Relaxed structures: Fm-3m Ac(111) on F-43m BAs(111)A

3 cells of Ac(111) on 4 of BAs(111)A, with [11-2] along [10-1]; the film is strained by −2.4% and −2.4% in the plane and +1.1% along its normal. The learned potential PET-MAD placed the film on the substrate, for up to three pairs of terminations. DFT then relaxed up to 6 Å on each side of the interface, with the rest of the substrate held and the rest of the film rigid, and the same atoms of each slab alone.

The interface (Ac12As32B32), relaxed in r2SCAN+rVV10:
76
Lattice="6.7606 0 0 3.3803 5.8548 0 0 0 46.08" pbc="T T F"
As 1.729 0.989 6.95
As 5.045 1.001 6.95
As 3.383 3.866 6.95
B 3.382 1.95 7.94
B 6.767 1.071 8.121
B 4.311 5.318 8.124
B 9.213 5.317 8.122
As 6.762 1.909 10.01
As 3.379 1.951 9.983
As 5.034 4.903 10.01
As 8.489 4.901 10.01
B 3.38 0.003 10.667
B 1.695 2.923 10.669
B 5.065 2.924 10.668
B 0 0 10.822
As 0 0 12.783
As 3.38 0 12.783
As 1.69 2.927 12.783
As 5.07 2.927 12.783
B 1.69 0.976 13.473
B 5.07 0.976 13.473
B 3.38 3.903 13.473
B 6.761 3.903 13.473
As 1.69 0.976 15.543
As 5.07 0.976 15.543
As 3.38 3.903 15.543
As 6.761 3.903 15.543
B 3.38 1.952 16.233
B 6.761 1.952 16.233
B 5.07 4.879 16.233
B 8.451 4.879 16.233
As 3.38 1.952 18.303
As 6.761 1.952 18.303
As 5.07 4.879 18.303
As 8.451 4.879 18.303
B 0 0 18.993
B 3.38 0 18.993
B 1.69 2.927 18.993
B 5.07 2.927 18.993
As 0 0 21.063
As 3.38 0 21.063
As 1.69 2.927 21.063
As 5.07 2.927 21.063
B 1.69 0.976 21.753
B 5.07 0.976 21.753
B 3.38 3.903 21.753
B 6.761 3.903 21.753
As 1.698 0.992 23.825
As 5.083 0.954 23.825
As 3.381 3.899 23.828
As 6.739 3.898 23.827
B 3.417 1.941 24.496
B 6.759 1.948 24.507
B 8.431 4.845 24.501
B 5.056 4.91 24.499
As 3.432 1.942 26.577
As 6.761 1.947 26.622
As 8.428 4.824 26.587
As 5.043 4.922 26.584
B 1.763 2.818 27.291
B 5.118 3.034 27.284
B 6.763 5.84 27.345
B 10.021 5.84 27.305
Ac 4.652 1.621 29.504
Ac 1.342 0.198 29.562
Ac 7.606 3.914 29.555
As 3.428 3.824 31.224
Ac 9.063 5.813 33.404
Ac 2.28 1.907 33.479
Ac 5.67 3.84 33.453
Ac 4.525 1.943 36.695
Ac 7.906 3.894 36.695
Ac 4.525 5.846 36.695
Ac 3.389 0.007 39.814
Ac 6.769 1.958 39.814
Ac 3.389 3.91 39.814

The strained slab of Fm-3m Ac(111) alone (Ac12), relaxed in r2SCAN+rVV10:
12
Lattice="6.7606 0 0 3.3803 5.8548 0 0 0 22.4" pbc="T T F"
Ac 5.625 0.445 6.357
Ac 2.244 2.397 6.358
Ac 5.624 4.348 6.357
Ac 3.417 0.37 9.479
Ac 6.797 2.322 9.479
Ac 3.417 4.274 9.479
Ac 5.656 0.419 12.778
Ac 2.275 2.371 12.778
Ac 5.656 4.322 12.778
Ac 1.139 0.435 15.897
Ac 4.519 2.386 15.897
Ac 7.9 4.338 15.897

The interface (Ac12As32B32), relaxed in r2SCAN+rVV10:
76
Lattice="6.7606 0 0 3.3803 5.8548 0 0 0 46.08" pbc="T T F"
B 6.76 1.955 6.829
As 3.384 3.907 7.298
As 1.657 1.001 7.584
As 5.11 0.999 7.578
As 6.763 3.866 7.586
B 3.383 2.045 8.18
B 4.994 4.836 8.181
B 8.534 4.835 8.179
B 6.766 1.957 8.583
As 3.384 1.963 10.312
As 5.066 4.878 10.312
As 8.46 4.877 10.312
As 6.762 1.953 10.521
B 3.382 0.001 11.013
B 1.716 2.942 11.059
B 5.048 2.944 11.059
B 3.382 5.826 11.059
As 0 0 13.116
As 3.38 0 13.116
As 1.69 2.927 13.116
As 5.07 2.927 13.116
B 1.69 0.976 13.806
B 5.07 0.976 13.806
B 3.38 3.903 13.806
B 6.761 3.903 13.806
As 1.69 0.976 15.876
As 5.07 0.976 15.876
As 3.38 3.903 15.876
As 6.761 3.903 15.876
B 3.38 1.952 16.566
B 6.761 1.952 16.566
B 5.07 4.879 16.566
B 8.451 4.879 16.566
As 3.38 1.952 18.636
As 6.761 1.952 18.636
As 5.07 4.879 18.636
As 8.451 4.879 18.636
B 0 0 19.326
B 3.38 0 19.326
B 1.69 2.927 19.326
B 5.07 2.927 19.326
As 0 0 21.396
As 3.38 0 21.396
As 1.69 2.927 21.396
As 5.07 2.927 21.396
B 1.69 0.976 22.086
B 5.07 0.976 22.086
B 3.38 3.903 22.086
B 6.761 3.903 22.086
As 6.758 3.9 24.144
As 1.684 0.98 24.163
As 5.075 0.974 24.164
As 3.381 3.905 24.16
B 3.381 1.949 24.82
B 5.084 4.876 24.823
B 8.434 4.868 24.832
B 6.758 1.967 24.864
As 3.38 1.96 26.9
As 5.074 4.901 26.88
As 8.447 4.896 26.896
As 6.755 1.94 26.954
B 3.375 0.024 27.675
B 1.729 2.933 27.661
B 5.027 2.954 27.657
Ac 3.397 5.718 29.158
Ac 6.788 3.809 29.659
Ac 3.377 1.879 30.021
Ac 5.663 1.426 33.061
Ac 2.129 3.481 33.235
Ac 5.516 5.366 33.16
Ac 1.002 1.578 36.454
Ac 4.382 3.53 36.454
Ac 7.762 5.481 36.454
Ac 3.246 1.594 39.573
Ac 6.626 3.545 39.573
Ac 3.246 5.497 39.573
